Relaxed point defects in Fe5Co4 (I4/mmm)

Each is one defect in a periodic cell, named by the atoms that it adds and removes. Nearby atoms may have rearranged, and its site needn't be the most stable one. Unless it was free, the lattice is the bulk crystal's, which may come from another functional.

Ge in place of one Fe atom (Co32Fe39Ge, net moment 167.7 μB), relaxed in r2SCAN:
72
Lattice="8.5232 0 -5.6498 0 -8.5232 -5.6498 -8.5232 0 -5.6498" pbc="T T T"
Fe 0.002 -5.709 -14.125
Fe -4.247 -7.057 -12.731
Co -1.418 -7.103 -12.711
Co 1.422 -7.103 -12.712
Fe 4.26 -7.076 -12.71
Fe -1.446 -4.262 -12.712
Fe 1.445 -4.264 -12.714
Co -2.835 -5.679 -11.3
Fe 0.003 -5.71 -11.3
Co 2.842 -5.681 -11.3
Fe -0.003 -2.822 -11.3
Co -7.127 -7.086 -9.871
Fe -4.247 -7.057 -9.869
Co -1.418 -7.103 -9.888
Co 1.422 -7.103 -9.887
Fe 4.26 -7.076 -9.889
Co 7.1 -7.102 -9.888
Fe -4.259 -4.258 -9.888
Fe -1.446 -4.262 -9.887
Fe 1.445 -4.264 -9.885
Fe 4.265 -4.265 -9.888
Co -1.423 -1.421 -9.888
Co 1.396 -1.438 -9.871
Co -5.68 -5.679 -8.472
Co -2.839 -5.682 -8.474
Fe 0.002 -5.709 -8.475
Co 2.843 -5.679 -8.478
Co 5.684 -5.682 -8.476
Co -5.68 -2.844 -8.478
Co -2.839 -2.842 -8.476
Fe 0.002 -2.814 -8.475
Co 2.843 -2.844 -8.472
Co 5.684 -2.842 -8.474
Fe -2.813 0 -8.477
Fe -0.005 0 -8.469
Fe 2.822 0 -8.483
Co -1.423 -7.102 -7.061
Co 1.396 -7.086 -7.078
Fe -4.259 -4.265 -7.062
Fe -1.446 -4.261 -7.062
Fe 1.445 -4.259 -7.065
Fe 4.265 -4.258 -7.062
Fe -4.247 -1.466 -7.081
Co -7.127 -1.438 -7.078
Co -1.418 -1.42 -7.061
Co 1.422 -1.421 -7.062
Fe 4.26 -1.447 -7.06
Co 7.1 -1.421 -7.061
Co -2.839 -5.683 -5.65
Fe -0.003 -5.701 -5.65
Co 2.845 -5.679 -5.65
Co -5.678 -2.844 -5.65
Co -2.835 -2.844 -5.65
Fe 0.003 -2.813 -5.65
Co 2.842 -2.842 -5.65
Co 5.684 -2.84 -5.65
Ge -5.714 0 -5.65
Fe -2.823 0 -5.65
Fe -0.002 0 -5.65
Fe 2.812 0 -5.65
Fe 5.706 0 -5.65
Fe 8.521 0 -5.65
Fe -1.446 -4.261 -4.237
Fe 1.445 -4.259 -4.235
Fe -4.247 -1.466 -4.219
Co -1.418 -1.42 -4.239
Co 1.422 -1.421 -4.237
Fe 4.26 -1.447 -4.239
Fe 0.002 -2.814 -2.825
Fe -2.813 0 -2.823
Fe -0.005 0 -2.83
Fe 2.822 0 -2.817

Ge in place of one Co atom (Co31Fe40Ge, net moment 168.4 μB), relaxed in r2SCAN:
72
Lattice="8.5232 0 -5.6498 0 -8.5232 -5.6498 -8.5232 0 -5.6498" pbc="T T T"
Fe -2.815 -8.521 -14.123
Fe -0.003 -5.705 -14.121
Fe -4.236 -7.106 -12.737
Co -1.416 -7.103 -12.712
Co 1.421 -7.102 -12.712
Fe 4.263 -7.075 -12.708
Fe -1.441 -4.26 -12.713
Fe 1.448 -4.26 -12.708
Fe -5.699 -8.516 -11.3
Fe 0.001 -8.522 -11.3
Fe 5.709 -8.521 -11.3
Co -2.843 -5.679 -11.3
Fe 0 -5.708 -11.3
Co 2.841 -5.682 -11.3
Fe 0.002 -2.814 -11.3
Co -7.137 -7.137 -9.861
Fe -4.236 -7.106 -9.862
Co -1.416 -7.103 -9.887
Co 1.421 -7.102 -9.887
Fe 4.263 -7.075 -9.891
Co 7.1 -7.102 -9.887
Fe -1.441 -4.26 -9.886
Fe 1.448 -4.26 -9.891
Fe 4.263 -4.261 -9.89
Fe -4.237 -4.237 -9.866
Co -1.423 -1.423 -9.886
Co 1.421 -1.423 -9.887
Fe -2.815 -8.521 -8.476
Co -5.679 -5.679 -8.478
Co -2.835 -5.68 -8.472
Fe -0.003 -5.705 -8.479
Co 2.844 -5.679 -8.472
Co 5.688 -5.68 -8.477
Co -5.68 -2.835 -8.472
Co -2.838 -2.838 -8.474
Fe 0.002 -2.815 -8.474
Co 2.843 -2.835 -8.477
Co 5.685 -2.838 -8.476
Fe -0.004 -0.004 -8.47
Fe 2.818 -0.003 -8.471
Co -1.423 -7.102 -7.062
Co 1.387 -7.137 -7.089
Fe -4.261 -4.261 -7.059
Fe -1.45 -4.259 -7.06
Fe 1.418 -4.236 -7.087
Fe 4.286 -4.237 -7.083
Co -7.102 -1.423 -7.062
Fe -4.259 -1.45 -7.06
Co -1.421 -1.421 -7.061
Co 1.42 -1.416 -7.062
Fe 4.264 -1.441 -7.063
Co 7.1 -1.423 -7.064
Co -2.837 -5.681 -5.65
Fe 0.008 -5.699 -5.65
Ge 2.791 -5.732 -5.65
Co -5.681 -2.837 -5.65
Co -2.841 -2.841 -5.65
Fe -0.003 -2.806 -5.65
Co 2.844 -2.843 -5.65
Co 5.688 -2.835 -5.65
Fe -2.806 -0.003 -5.65
Fe 2.815 0 -5.65
Fe 8.513 -0.01 -5.65
Fe -1.45 -4.259 -4.239
Fe 1.418 -4.236 -4.213
Fe -4.259 -1.45 -4.239
Co -1.421 -1.421 -4.239
Co 1.42 -1.416 -4.238
Fe 4.264 -1.441 -4.236
Fe 0.002 -2.815 -2.826
Fe -0.004 -0.004 -2.829
Fe 2.818 -0.003 -2.829
